Relaxed surfaces of WGe2 (I4/mmm)

Miller indices refer to the conventional cell with roughly a = 3.3 Å, c = 8.2 Å. A slab's termination, or an adsorbate's site, needn't be the most stable one. Unless it was free, the lattice is the bulk crystal's, which may come from another functional.

A (001) slab with H2O added as an adsorbate (Ge24H2OW12), relaxed in r2SCAN with the first 20 atoms held:
39
Lattice="6.6466 0 0 0 6.6466 0 0 0 25.5738" pbc="T T F"
Ge 0 0 6.081
Ge 3.323 0 6.081
Ge 0 3.323 6.081
Ge 3.323 3.323 6.081
W 1.662 1.662 7.485
W 4.985 1.662 7.485
W 1.662 4.985 7.485
W 4.985 4.985 7.485
Ge 0 0 8.746
Ge 3.323 0 8.746
Ge 0 3.323 8.746
Ge 3.323 3.323 8.746
Ge 1.662 1.662 10.198
Ge 4.985 1.662 10.198
Ge 1.662 4.985 10.198
Ge 4.985 4.985 10.198
W 0 0 11.537
W 3.323 0 11.537
W 0 3.323 11.537
W 3.323 3.323 11.537
Ge 1.664 1.666 12.877
Ge 4.982 1.664 12.877
Ge 1.665 4.982 12.876
Ge 4.981 4.983 12.877
Ge 6.645 0.001 14.235
Ge 3.329 3.318 14.289
Ge 3.32 0.002 14.385
Ge 6.645 3.326 14.385
W 1.651 1.66 15.6
W 4.988 1.659 15.606
W 1.661 4.985 15.58
W 4.986 4.995 15.6
Ge 0.007 6.639 16.792
Ge 3.321 3.326 16.873
Ge 3.331 0.021 17.158
Ge 6.626 3.316 17.158
H 0.153 5.406 19.115
O 0.277 6.37 19.076
H 1.24 6.493 19.115

A (001) slab with NH3 added as an adsorbate (Ge24H3NW12), relaxed in r2SCAN with the first 20 atoms held:
40
Lattice="6.6466 0 0 0 6.6466 0 0 0 25.5738" pbc="T T F"
Ge 0 0 6.081
Ge 3.323 0 6.081
Ge 0 3.323 6.081
Ge 3.323 3.323 6.081
W 1.662 1.662 7.485
W 4.985 1.662 7.485
W 1.662 4.985 7.485
W 4.985 4.985 7.485
Ge 0 0 8.746
Ge 3.323 0 8.746
Ge 0 3.323 8.746
Ge 3.323 3.323 8.746
Ge 1.662 1.662 10.198
Ge 4.985 1.662 10.198
Ge 1.662 4.985 10.198
Ge 4.985 4.985 10.198
W 0 0 11.537
W 3.323 0 11.537
W 0 3.323 11.537
W 3.323 3.323 11.537
Ge 1.656 1.658 12.881
Ge 4.991 1.657 12.881
Ge 1.658 4.99 12.88
Ge 4.989 4.99 12.88
Ge 3.324 3.322 14.225
Ge 0 6.64 14.308
Ge 3.323 0.005 14.394
Ge 0.001 3.326 14.396
W 1.665 1.669 15.592
W 4.982 1.669 15.593
W 1.673 4.979 15.599
W 4.974 4.979 15.598
Ge 3.323 3.313 16.808
Ge 0.001 6.637 16.912
Ge 3.326 0.004 17.19
Ge 6.645 3.371 17.193
N 3.319 3.252 18.926
H 3.346 2.272 19.197
H 2.47 3.689 19.272
H 4.141 3.736 19.275

A (001) slab with NH3 added as an adsorbate (Ge24H3NW12), relaxed in r2SCAN with the first 20 atoms held:
40
Lattice="6.6466 0 0 0 6.6466 0 0 0 25.5738" pbc="T T F"
Ge 0 0 6.081
Ge 3.323 0 6.081
Ge 0 3.323 6.081
Ge 3.323 3.323 6.081
W 1.662 1.662 7.485
W 4.985 1.662 7.485
W 1.662 4.985 7.485
W 4.985 4.985 7.485
Ge 0 0 8.746
Ge 3.323 0 8.746
Ge 0 3.323 8.746
Ge 3.323 3.323 8.746
Ge 1.662 1.662 10.198
Ge 4.985 1.662 10.198
Ge 1.662 4.985 10.198
Ge 4.985 4.985 10.198
W 0 0 11.537
W 3.323 0 11.537
W 0 3.323 11.537
W 3.323 3.323 11.537
Ge 1.658 1.662 12.875
Ge 4.988 1.662 12.875
Ge 1.659 4.985 12.875
Ge 4.988 4.985 12.876
Ge 3.323 0 14.32
Ge 3.323 3.323 14.32
Ge 6.645 3.327 14.333
Ge 6.645 6.643 14.333
W 1.649 1.662 15.575
W 4.985 1.662 15.593
W 1.666 4.985 15.597
W 4.997 4.985 15.584
Ge 3.324 0.014 16.961
Ge 3.324 3.309 16.961
Ge 6.642 3.329 17.006
Ge 6.642 6.641 17.006
H 1.569 0.852 19.737
H 1.569 2.472 19.737
N 2.168 1.662 19.847
H 2.498 1.662 20.805
